Relaxed crystal structures

ScHfTi2Sb2 (I4mm), relaxed in PBEsol:
{"group": "I4mm", "cell": {"a": 3.948, "c": 15.306}, "sites": [["Sc", "2a", 0, 0, 0], ["Hf", "2a", 0, 0, 0.3547], ["Ti", "4b", 0, 0.5, 0.1791], ["Sb", "2a", 0, 0, 0.5459], ["Sb", "2a", 0, 0, 0.8108]]}
